Relaxed structures from a DFT study of these cases:
- an O vacancy near the interface of amorphous Al2O3 on amorphous InGaZnO4
- an O vacancy with added 2 F near the interface of amorphous Al2O3 on amorphous InGaZnO4

They can include metastable forms and reference structures, such as a clean host or a free molecule. Learned potentials proposed many of the starting structures, and made any amorphous part.

A periodic cell (Al52F2Ga20In20O157Zn20, charge +2), relaxed in r2SCAN:
271
Lattice="11 0 0 0 11 0 0 0 25.6374" pbc="T T T"
O 7.564 9.482 0.225
O 0.258 9.909 0.23
Ga 8.281 3.747 0.317
In 2.564 3.942 0.512
O 5.682 7.179 0.63
Zn 6.95 0.256 0.68
Zn 3.537 0.536 0.675
In 9.403 9.083 1.037
Ga 5.681 5.299 1.066
O 8.974 5.313 1.098
In 3.567 7.512 1.066
O 1.384 7.721 1.132
O 5.845 3.227 1.176
In 10.953 6.134 1.172
O 3.829 5.383 1.333
O 9.074 2.638 1.594
Zn 10.974 2.879 1.63
O 3.339 9.823 1.611
O 0.413 0.959 1.738
O 3.091 2.188 1.655
Zn 1.461 9.656 1.813
O 0.938 4.439 2.175
O 5.832 0.276 2.367
O 8.788 10.605 2.443
O 9.643 7.543 2.513
Ga 5.791 2.112 2.565
O 6.4 5.55 2.844
Zn 8.46 5.809 2.944
Ga 10.361 0.298 3.074
O 4.326 7.701 3.061
Ga 2.852 2.005 3.444
Zn 8.861 2.868 3.488
O 0.398 9.728 3.47
In 4.277 9.879 3.493
O 1.04 6.684 3.662
O 7.159 2.107 3.813
O 4.6 2.684 3.895
Zn 4.991 4.692 3.936
Ga 10.752 7.976 3.926
Ga 1.323 4.852 3.963
In 7.375 10.911 4.09
O 2.936 0.372 4.244
O 9.435 4.526 4.223
Zn 2.867 7.093 4.163
In 6.061 7.311 4.245
O 1.663 3.002 4.385
O 10.123 1.464 4.48
O 6.027 9.375 4.485
O 3.216 5.187 4.553
O 7.973 6.853 4.918
Zn 1.576 10.163 5.008
O 2.917 8.794 5.051
O 8.779 10.062 5.436
Ga 5.769 2.434 5.463
O 6.214 4.243 5.497
Zn 0.144 2.945 5.651
O 10.701 8.136 5.729
O 6.625 0.901 5.908
O 0.871 4.911 5.901
In 8.374 4.969 5.923
O 5.114 6.806 6.095
In 2.811 4.037 6.337
In 9.795 0.533 6.454
In 8.706 8.204 6.471
O 4.202 2.382 6.6
Zn 0.336 6.558 6.71
O 0.859 10.752 6.72
In 3.865 8.267 6.814
Zn 2.783 0.921 6.964
O 9.77 2.627 7.029
O 1.556 2.53 7.174
Zn 5.763 5.343 7.236
O 4.16 10.378 7.177
O 9.447 6.308 7.339
O 1.752 7.692 7.615
In 6.419 10.757 7.561
O 7.5 4.428 7.743
O 7.097 8.743 7.673
Ga 0.876 9.327 7.911
O 4.048 4.547 8.027
O 8.46 0.397 8.102
In 8.123 2.548 8.486
Ga 4.43 2.612 8.55
O 6.121 1.874 8.632
O 10.196 9.104 8.669
In 0.275 3.052 8.773
O 4.209 8.273 8.896
O 3.36 1.103 9.042
Zn 8.61 5.514 8.982
Ga 3.928 10.201 9.069
O 6.022 5.99 9.328
In 6.304 8.039 9.446
O 2.038 9.757 9.375
O 0.009 1.117 9.497
Zn 2.343 7.645 9.578
O 5.749 10.309 9.619
O 9.466 3.817 9.651
Ga 4.442 5.202 9.781
In 9.428 10.915 9.931
O 1.638 4.024 10.004
Zn 1.719 0.549 10.08
O 8.507 7.037 10.213
Ga 10.099 7.981 10.169
O 4.436 3.414 10.344
Zn 6.223 1.093 10.438
O 8.153 1.496 10.53
O 0.626 7.045 10.461
O 3.43 6.425 10.708
Ga 2.811 3.129 11.24
O 9.844 9.434 11.352
O 6.224 8.543 11.544
In 0.98 5.367 11.628
O 2.079 1.512 11.663
In 9.153 2.868 11.698
Zn 8.042 6.413 12.012
O 3.55 9.227 11.966
Ga 4.071 7.394 12.109
O 5.615 0.894 12.169
O 10.87 3.718 12.318
O 2.713 4.516 12.43
O 8.064 4.583 12.404
O 5.979 7.371 12.454
Zn 5.22 10.104 12.474
O 10.077 1.132 12.867
Ga 0.925 1.306 13.071
Ga 9.882 9.105 13.176
F 4.03 2.501 13.329
O 8.494 7.803 13.309
Ga 2.31 9.119 13.39
O 0.561 8.34 13.526
Ga 5.797 1.95 13.617
O 3.116 7.255 13.609
O 0.402 5.688 13.722
O 7.613 2.3 13.832
O 1.595 10.798 13.9
F 5.85 4.063 13.951
Zn 3.572 4.3 14.039
Al 0.017 4.027 14.11
Al 7.784 4.112 14.077
Ga 6.974 8.269 14.231
O 6.303 9.977 14.17
O 1.061 2.606 14.334
O 9.482 9.99 14.717
In 9.209 1.116 14.824
Al 0.576 7.041 14.76
O 9.407 3.786 14.882
O 7.442 5.624 15.039
O 3.128 9.227 15.143
O 5.333 1.425 15.387
Al 3.589 7.483 15.403
O 5.63 7.519 15.365
O 4.035 5.657 15.457
Al 1.977 10.473 15.661
Al 6.169 10.877 15.705
O 10.169 7.297 15.804
O 3.069 3.442 15.855
Al 5.77 5.684 15.857
O 1.907 6.793 15.859
Al 1.343 2.51 16.116
O 0.645 4.274 16.14
Al 8.612 6.489 16.125
O 7.997 8.252 16.189
Al 9.806 9.046 16.236
O 7.794 0.304 16.263
O 2.272 1.038 16.325
Al 2.345 5.087 16.254
O 0.508 9.695 16.36
O 10.523 1.883 16.455
Al 4.581 2.69 16.459
Al 9.779 3.554 16.721
O 5.758 4.043 16.691
O 5.489 9.733 16.848
Al 6.392 8.159 17.019
O 8.894 5.117 17.214
O 8.05 2.792 17.274
O 6.637 6.324 17.416
O 3.925 7.66 17.376
Al 7.243 4.308 17.651
O 2.716 10.189 17.716
Al 7.849 1.143 17.82
Al 4.154 9.319 17.908
O 4.268 1.943 17.985
O 2.5 5.207 17.984
O 1.51 2.581 18.089
Al 0.989 9.6 18.064
Al 2.611 1.06 18.191
Al 2.692 6.891 18.43
O 10.075 9.098 18.387
O 10.283 3.493 18.537
O 1.321 7.972 18.593
O 6.44 0.514 18.673
Al 10.853 1.781 18.701
Al 1.113 4.287 18.727
O 6.732 8.463 18.745
O 0.831 0.198 18.838
O 9.295 0.807 18.766
O 0.079 5.735 18.88
Al 9.423 5.032 19.243
Al 7.175 6.749 19.205
O 8.915 6.832 19.319
Al 10.661 7.421 19.261
O 7.445 4.724 19.361
Al 5.087 1.49 19.529
Al 9.446 10.277 19.632
O 4.534 9.327 19.669
Al 6.353 9.945 19.832
O 3.308 0.866 19.925
O 3.414 6.747 20.026
O 1.827 4.24 20.409
O 5.906 6.36 20.377
O 0.423 1.902 20.471
O 5.97 2.783 20.477
O 7.977 10.156 20.516
Al 0.957 0.179 20.727
Al 6.117 4.597 20.831
Al 4.826 7.745 20.801
O 2.038 9.74 20.844
O 5.548 0.33 20.914
O 9.749 4.709 20.959
O 0.083 7.463 20.987
O 10.435 10.316 21.049
Al 3.728 10.433 20.996
Al 2.918 5.46 21.124
Al 1.258 2.977 21.529
O 6.199 8.756 21.472
O 4.346 4.541 21.659
Al 6.591 1.644 21.846
Al 0.033 5.779 21.837
Al 1.636 8.168 21.783
O 3.597 8.296 22.029
O 1.794 6.293 22.2
Al 7.578 9.607 22.157
O 8.253 2.337 22.262
O 7.167 4.846 22.318
Al 8.855 4.193 22.416
O 0.971 0.454 22.532
O 2.658 2.443 22.533
O 0.398 3.975 22.662
O 3.844 10.932 22.787
Al 4.117 3.342 22.944
Al 10.581 10.225 22.867
O 6.978 0.096 23.022
O 9.049 9.071 22.997
O 5.588 2.375 23.143
O 9.756 5.934 23.101
Al 2.437 0.837 23.324
O 0.744 8.851 23.273
O 5.006 6.454 23.553
Al 4.134 7.927 23.648
Al 6.556 5.767 23.715
Al 9.261 7.456 23.776
Al 5.335 10.841 23.761
Al 8.694 1.72 23.883
O 9.982 0.523 24.185
O 9.294 3.539 24.222
O 7.56 7.171 24.195
O 5.35 9.133 24.26
Al 0.079 3.937 24.358
O 4.048 3.473 24.705
O 2.814 8.057 24.77
O 2.125 0.518 24.98
Al 5.702 2.641 25.034
Al 1.028 8.388 25.01
O 6.676 4.612 25.098
O 7.487 1.95 25.186
O 0.991 5.149 25.224
O 10.26 7.652 25.231
Al 6.549 8.231 25.205
O 5.189 0.81 25.254
O 0.574 2.569 25.345
Al 0.42 0.739 25.503

A periodic cell (Al52F2Ga20In20O157Zn20), relaxed in r2SCAN:
271
Lattice="11 0 0 0 11 0 0 0 25.6374" pbc="T T T"
O 7.562 9.458 0.205
O 0.277 9.883 0.207
Ga 8.298 3.74 0.317
In 2.561 3.92 0.505
Zn 6.971 0.241 0.683
Zn 3.56 0.536 0.712
O 5.708 7.148 0.661
In 9.404 9.045 1.014
Ga 5.676 5.264 1.095
O 8.963 5.31 1.106
In 3.576 7.485 1.063
O 1.383 7.693 1.138
O 5.822 3.208 1.186
In 10.952 6.109 1.222
O 3.822 5.366 1.307
O 9.093 2.631 1.584
Zn 10.989 2.85 1.615
O 3.358 9.775 1.571
O 0.425 0.932 1.691
O 3.075 2.193 1.675
Zn 1.478 9.633 1.801
O 0.951 4.394 2.2
O 5.817 0.268 2.346
O 8.771 10.58 2.379
O 9.623 7.529 2.527
Ga 5.81 2.106 2.591
O 6.38 5.498 2.881
Ga 10.357 0.253 2.997
Zn 8.444 5.789 2.975
O 4.304 7.647 3.068
O 0.39 9.697 3.442
Ga 2.833 2.013 3.468
Zn 8.9 2.846 3.501
In 4.258 9.83 3.475
O 1.008 6.648 3.662
O 7.203 2.064 3.79
O 4.601 2.647 3.923
Ga 10.738 7.963 3.942
Zn 5.003 4.656 4.031
Ga 1.302 4.811 3.991
In 7.344 10.877 4.038
O 2.898 0.325 4.112
O 9.436 4.539 4.194
Zn 2.843 7.056 4.176
In 6.042 7.267 4.275
O 10.16 1.419 4.376
O 6.016 9.327 4.434
O 1.65 2.962 4.483
O 3.201 5.151 4.57
O 7.932 6.779 4.981
O 2.884 8.782 5.024
Zn 1.577 10.194 4.987
O 8.702 10.003 5.404
Ga 5.674 2.378 5.545
O 6.195 4.162 5.589
O 10.671 8.143 5.74
O 6.515 0.813 5.843
Zn 0.095 3.014 5.796
O 0.865 4.915 5.909
In 8.384 4.83 5.962
O 5.067 6.793 6.114
In 9.717 0.558 6.287
In 2.767 4.014 6.385
In 8.671 8.152 6.515
O 4.088 2.326 6.633
O 9.377 2.711 6.624
Zn 0.335 6.558 6.73
O 0.792 10.78 6.67
In 3.819 8.281 6.818
Zn 2.618 0.926 7.142
O 4.084 10.408 7.136
O 1.404 2.566 7.304
Zn 5.777 5.418 7.343
O 9.477 6.263 7.326
In 6.445 10.729 7.54
O 1.743 7.686 7.576
O 7.097 8.723 7.766
Ga 0.813 9.307 7.831
O 7.486 4.501 7.853
O 8.536 0.423 8.021
O 4.042 4.503 8.021
In 8.179 2.571 8.415
O 6.168 1.884 8.538
Ga 4.458 2.589 8.58
O 10.146 9.044 8.617
O 4.179 8.341 8.889
Zn 8.732 5.496 8.995
Ga 3.908 10.255 9.019
O 3.339 1.13 9.115
In 0.573 2.92 9.208
O 1.99 9.759 9.235
O 5.86 6.07 9.358
O 9.63 3.731 9.534
O 5.744 10.386 9.55
Zn 2.339 7.774 9.623
In 6.212 8.118 9.6
O 0.207 0.971 9.73
Ga 4.299 5.197 9.774
In 9.496 10.895 9.835
O 1.981 4.114 10.058
O 8.457 6.975 10.23
Ga 10.041 7.933 10.153
Zn 6.299 1.122 10.388
O 8.227 1.491 10.446
O 4.59 3.413 10.357
O 0.61 7.05 10.395
Zn 1.885 0.19 10.56
O 3.365 6.484 10.737
O 9.793 9.417 11.289
Ga 3.07 3.121 11.405
In 9.222 2.862 11.63
In 1.271 5.489 11.601
O 5.625 8.547 11.623
O 2 1.702 11.703
O 3.034 9.937 11.785
Zn 7.746 6.285 11.982
O 5.688 0.961 12.119
O 10.96 3.843 12.094
Ga 4.454 7.109 12.124
Zn 4.906 10.246 12.309
O 8.133 4.468 12.401
O 2.977 4.615 12.464
O 10.114 1.323 12.905
O 5.973 6.441 12.918
Ga 9.771 8.996 13.094
Ga 0.956 1.405 13.162
O 8.329 7.811 13.195
F 4.001 2.421 13.294
Ga 2.27 9.259 13.317
O 0.544 8.353 13.426
O 3.316 7.589 13.454
Ga 5.85 1.932 13.623
O 0.612 5.669 13.668
Ga 6.548 8.154 13.685
O 7.663 2.274 13.942
F 5.861 3.914 13.944
Al 10.987 4.068 13.856
O 1.42 10.866 14.01
Al 7.828 4.087 14.092
Zn 3.714 4.279 14.101
O 6.122 9.952 14.055
O 1.104 2.801 14.342
O 9.471 9.987 14.589
Al 0.633 7.064 14.651
In 9.227 1.091 14.827
O 9.512 3.928 14.838
O 7.456 5.55 15.097
O 3.039 9.302 15.145
Al 3.629 7.584 15.339
O 5.332 1.418 15.378
O 4.063 5.737 15.41
O 5.682 7.601 15.386
O 10.182 7.272 15.6
Al 6.153 10.829 15.602
Al 1.886 10.498 15.721
Al 5.791 5.765 15.843
O 1.951 6.836 15.751
O 3.11 3.482 15.874
Al 9.778 9.01 16.045
Al 1.345 2.576 16.138
Al 8.644 6.499 16.082
O 7.778 0.265 16.226
Al 2.404 5.154 16.245
O 2.239 1.077 16.338
O 10.53 1.933 16.368
O 8.17 8.24 16.411
O 0.399 9.713 16.433
Al 4.613 2.697 16.468
O 0.716 4.315 16.454
Al 9.828 3.604 16.7
O 5.742 4.082 16.689
O 5.508 9.775 16.848
Al 6.486 8.228 16.982
O 8.059 2.808 17.201
O 8.927 5.154 17.222
O 3.907 7.713 17.343
O 6.632 6.356 17.422
Al 7.261 4.34 17.6
O 2.675 10.204 17.722
Al 7.861 1.15 17.768
Al 4.15 9.358 17.876
O 4.269 1.94 17.985
O 2.573 5.271 17.978
O 1.505 2.565 18.148
Al 0.926 9.594 18.141
Al 2.595 1.068 18.206
Al 2.736 6.941 18.433
O 10.253 3.486 18.549
Al 1.101 4.342 18.57
O 1.342 7.963 18.615
O 10.156 9.094 18.64
O 6.469 0.547 18.681
O 9.302 0.822 18.753
Al 10.862 1.812 18.789
O 6.727 8.494 18.754
O 0.828 0.215 18.903
O 0.064 5.757 18.893
Al 7.178 6.778 19.181
O 7.441 4.704 19.336
Al 9.42 5.033 19.254
Al 10.652 7.435 19.322
O 8.905 6.819 19.398
Al 5.098 1.499 19.523
O 4.533 9.354 19.658
Al 9.454 10.324 19.695
Al 6.363 9.972 19.818
O 3.316 0.875 19.936
O 3.452 6.777 20.026
O 1.825 4.274 20.346
O 5.932 6.372 20.379
O 0.41 1.91 20.548
O 5.97 2.787 20.487
O 7.968 10.198 20.546
Al 0.953 0.188 20.788
Al 6.138 4.604 20.799
Al 4.848 7.764 20.785
O 5.553 0.338 20.916
O 2.034 9.743 20.872
O 9.764 4.68 20.973
O 0.093 7.45 21.04
Al 3.732 10.441 20.994
Al 2.931 5.466 21.077
O 10.407 10.386 21.136
Al 1.302 3.03 21.493
O 6.202 8.766 21.486
O 4.356 4.552 21.64
Al 6.587 1.641 21.845
Al 0.06 5.758 21.842
Al 1.652 8.158 21.798
O 3.617 8.299 22.034
O 1.836 6.287 22.194
Al 7.583 9.61 22.166
O 8.252 2.324 22.265
O 7.17 4.837 22.314
Al 8.851 4.181 22.41
O 2.683 2.446 22.506
O 1 0.427 22.598
O 0.468 4.005 22.668
O 3.864 10.932 22.792
Al 4.134 3.356 22.928
Al 10.59 10.214 22.915
O 6.978 0.089 23.043
O 9.046 9.055 23.02
O 5.602 2.389 23.147
O 9.773 5.909 23.111
Al 2.472 0.856 23.339
O 0.746 8.823 23.29
O 5.011 6.428 23.59
Al 4.135 7.9 23.647
Al 6.56 5.737 23.721
Al 9.266 7.432 23.775
Al 5.34 10.813 23.777
Al 8.693 1.707 23.885
O 9.979 0.513 24.207
O 9.309 3.524 24.209
O 7.566 7.138 24.2
Al 0.089 3.944 24.349
O 5.343 9.105 24.277
O 4.045 3.459 24.695
O 2.814 8.013 24.768
O 2.167 0.531 24.998
Al 5.705 2.633 25.035
Al 1.032 8.348 25.017
O 6.681 4.581 25.104
O 7.495 1.943 25.192
O 10.258 7.621 25.237
Al 6.548 8.195 25.209
O 5.197 0.802 25.255
O 0.595 2.564 25.321
O 0.978 5.145 25.254
Al 0.447 0.724 25.479

A periodic cell (Al52F2Ga20In20O157Zn20, charge +1, net moment 1 μB), relaxed in HSE06:
271
Lattice="11 0 0 0 11 0 0 0 25.6374" pbc="T T T"
O 7.577 9.463 0.218
O 0.259 9.903 0.232
Ga 8.303 3.75 0.307
In 2.585 3.942 0.493
O 5.692 7.191 0.638
Zn 6.925 0.229 0.653
Zn 3.545 0.534 0.664
In 9.405 9.068 1.041
Ga 5.684 5.306 1.063
O 8.985 5.316 1.09
In 3.572 7.51 1.058
O 1.388 7.706 1.117
O 5.842 3.218 1.171
In 10.956 6.126 1.151
O 3.833 5.389 1.291
O 3.063 2.195 1.636
O 9.081 2.667 1.607
Zn 10.988 2.877 1.614
O 3.337 9.807 1.59
O 0.397 0.949 1.731
Zn 1.458 9.64 1.82
O 0.922 4.457 2.18
O 5.82 0.274 2.329
O 9.647 7.531 2.512
O 8.801 10.566 2.469
Ga 5.802 2.098 2.559
O 6.369 5.557 2.853
Zn 8.437 5.799 2.936
Ga 10.364 0.283 3.078
O 4.28 7.693 3.067
Ga 2.838 1.996 3.429
Zn 8.839 2.85 3.504
O 0.401 9.713 3.486
In 4.261 9.864 3.47
O 1.046 6.691 3.694
O 7.152 2.053 3.817
O 4.591 2.651 3.872
Ga 10.741 7.963 3.935
Zn 4.977 4.659 3.954
Ga 1.342 4.852 3.963
In 7.363 10.893 4.096
O 2.904 0.333 4.153
Zn 2.862 7.095 4.235
O 9.309 4.528 4.263
In 5.995 7.31 4.272
O 1.644 2.989 4.364
O 6.016 9.367 4.413
O 10.111 1.443 4.487
O 3.201 5.166 4.564
O 7.883 6.872 4.967
Zn 1.594 10.153 5.028
O 2.94 8.792 5.125
Ga 5.692 2.389 5.484
O 6.149 4.196 5.518
O 8.731 10.058 5.472
Zn 0.117 2.939 5.65
O 10.613 8.095 5.731
O 6.551 0.855 5.912
O 0.845 4.893 5.888
In 8.23 4.987 5.936
O 5.053 6.819 6.123
In 2.777 4.006 6.358
In 9.755 0.518 6.463
In 8.63 8.206 6.505
O 4.131 2.293 6.577
Zn 0.253 6.525 6.709
O 0.811 10.721 6.725
In 3.826 8.239 6.922
O 9.728 2.586 7.045
Zn 2.733 0.91 7.077
O 1.488 2.508 7.173
Zn 5.616 5.343 7.336
O 4.133 10.328 7.285
O 9.358 6.303 7.36
O 1.694 7.685 7.638
In 6.356 10.77 7.607
O 7.42 4.401 7.762
O 7.051 8.776 7.753
Ga 0.817 9.318 7.941
O 3.981 4.464 7.996
O 8.414 0.411 8.115
In 8.068 2.544 8.5
Ga 4.393 2.681 8.546
O 6.064 1.867 8.649
O 10.119 9.1 8.661
In 0.181 2.993 8.75
Zn 8.506 5.511 8.995
O 4.152 8.25 9.043
O 3.339 1.123 9.086
Ga 3.868 10.173 9.167
O 5.968 6.072 9.264
O 1.966 9.765 9.385
O 10.981 1.088 9.545
Zn 2.227 7.563 9.592
In 6.297 8.114 9.583
O 9.401 3.805 9.665
O 5.705 10.287 9.711
In 9.384 10.915 9.93
O 1.498 3.965 9.993
Zn 1.704 0.561 10.138
Ga 9.925 7.965 10.145
O 8.302 7.074 10.224
O 4.424 3.434 10.371
Ga 4.783 5.248 10.359
O 0.422 6.971 10.376
Zn 6.168 1.119 10.476
O 8.105 1.472 10.549
O 3.289 6.386 10.74
Ga 2.76 3.181 11.167
O 9.74 9.41 11.33
In 0.683 5.293 11.514
O 2.106 1.57 11.701
In 9.092 2.802 11.771
O 3.396 9.295 11.863
Zn 7.546 6.329 11.994
Ga 4.27 7.502 11.987
O 5.94 8.413 11.979
O 5.44 5.844 12.061
O 5.394 1.035 12.156
O 2.664 4.785 12.205
O 10.87 3.596 12.339
O 8.163 4.586 12.435
Zn 5.032 10.23 12.427
O 10.082 1.104 12.876
Ga 0.924 1.293 13.082
Ga 9.807 8.994 13.137
F 4.148 3.03 13.21
O 8.335 7.784 13.233
Ga 2.286 9.094 13.341
O 0.551 8.278 13.446
Zn 4.153 5.099 13.466
O 3.353 7.295 13.535
Ga 5.749 2.069 13.591
O 0.38 5.624 13.633
O 7.623 2.292 13.72
Ga 6.733 8.434 13.823
O 1.566 10.765 13.892
Al 0.055 3.979 14.142
Al 7.868 4.114 14.099
O 6.238 10.161 14.114
F 6.024 4.083 14.177
O 1.104 2.576 14.337
O 9.5 9.967 14.642
Al 0.602 6.967 14.666
In 9.227 1.117 14.812
O 9.441 3.679 14.892
O 7.569 5.619 15.082
O 3.101 9.21 15.095
O 5.322 1.524 15.342
O 5.775 7.595 15.257
O 4.169 5.683 15.379
Al 3.657 7.5 15.355
Al 1.966 10.452 15.648
O 1.985 6.733 15.686
O 10.224 7.263 15.701
Al 6.156 10.975 15.671
Al 5.892 5.716 15.84
O 3.082 3.431 15.908
Al 1.43 2.525 16.11
O 0.661 4.278 16.075
Al 2.445 5.054 16.146
Al 9.86 9.008 16.108
O 7.792 0.374 16.218
Al 8.657 6.536 16.173
O 2.281 1.006 16.318
O 8.205 8.301 16.399
O 0.503 9.685 16.382
O 10.569 1.871 16.484
Al 4.602 2.777 16.457
Al 9.838 3.548 16.727
O 5.79 4.109 16.77
O 5.53 9.772 16.8
Al 6.533 8.253 16.951
O 8.961 5.125 17.232
O 8.104 2.803 17.29
O 3.954 7.665 17.3
O 6.718 6.407 17.37
Al 7.308 4.315 17.652
O 2.752 10.166 17.701
Al 7.902 1.149 17.808
O 4.323 1.929 17.949
O 2.509 5.234 17.896
Al 4.207 9.312 17.87
O 1.561 2.589 18.076
Al 1.013 9.591 18.091
Al 2.653 1.051 18.163
Al 2.749 6.888 18.382
O 10.348 3.509 18.532
O 10.205 9.099 18.546
O 1.387 7.954 18.574
O 6.494 0.526 18.667
Al 10.909 1.782 18.652
Al 1.161 4.303 18.692
O 6.725 8.498 18.729
O 0.895 0.21 18.838
O 9.344 0.799 18.751
O 0.129 5.749 18.919
Al 9.469 5.056 19.231
Al 7.213 6.791 19.17
O 8.953 6.846 19.316
Al 10.71 7.444 19.283
O 7.473 4.754 19.351
Al 5.129 1.505 19.498
O 4.554 9.345 19.649
Al 9.492 10.293 19.659
Al 6.384 9.966 19.82
O 3.357 0.882 19.897
O 3.479 6.738 19.976
O 1.891 4.244 20.375
O 5.961 6.391 20.367
O 0.466 1.917 20.452
O 5.998 2.805 20.465
O 8.006 10.163 20.51
Al 0.979 0.202 20.729
Al 6.16 4.625 20.81
Al 4.859 7.767 20.766
O 5.582 0.353 20.898
O 2.065 9.76 20.855
O 9.772 4.718 20.954
O 0.111 7.482 21.01
Al 3.755 10.463 20.961
Al 2.96 5.478 21.09
O 10.451 10.371 21.087
Al 1.303 2.995 21.497
O 6.212 8.79 21.463
O 4.386 4.569 21.654
Al 6.611 1.666 21.828
Al 0.061 5.787 21.82
Al 1.663 8.18 21.783
O 3.619 8.264 22.012
Al 7.603 9.623 22.144
O 1.828 6.292 22.166
O 8.27 2.349 22.254
O 7.192 4.856 22.316
Al 8.88 4.205 22.405
O 0.998 0.475 22.537
O 2.693 2.454 22.516
O 0.436 3.981 22.642
O 3.867 10.938 22.76
Al 4.149 3.357 22.925
Al 10.609 10.243 22.876
O 7.003 0.109 23.011
O 9.066 9.076 22.992
O 5.612 2.386 23.133
O 9.788 5.94 23.092
Al 2.466 0.85 23.313
O 0.767 8.863 23.278
O 5.039 6.465 23.59
Al 4.151 7.927 23.637
Al 6.581 5.764 23.717
Al 5.357 10.845 23.727
Al 9.283 7.462 23.762
Al 8.704 1.724 23.87
O 9.993 0.529 24.18
O 9.316 3.543 24.208
O 7.586 7.166 24.191
O 5.368 9.14 24.242
Al 0.102 3.921 24.333
O 4.067 3.474 24.687
O 2.831 8.053 24.763
O 2.137 0.517 24.965
Al 5.717 2.641 25.025
Al 1.041 8.392 25.01
O 6.694 4.617 25.108
O 5.198 0.809 25.223
O 7.504 1.958 25.177
O 1.004 5.119 25.224
O 10.272 7.655 25.224
Al 6.555 8.22 25.187
O 0.576 2.557 25.333
Al 0.432 0.732 25.495
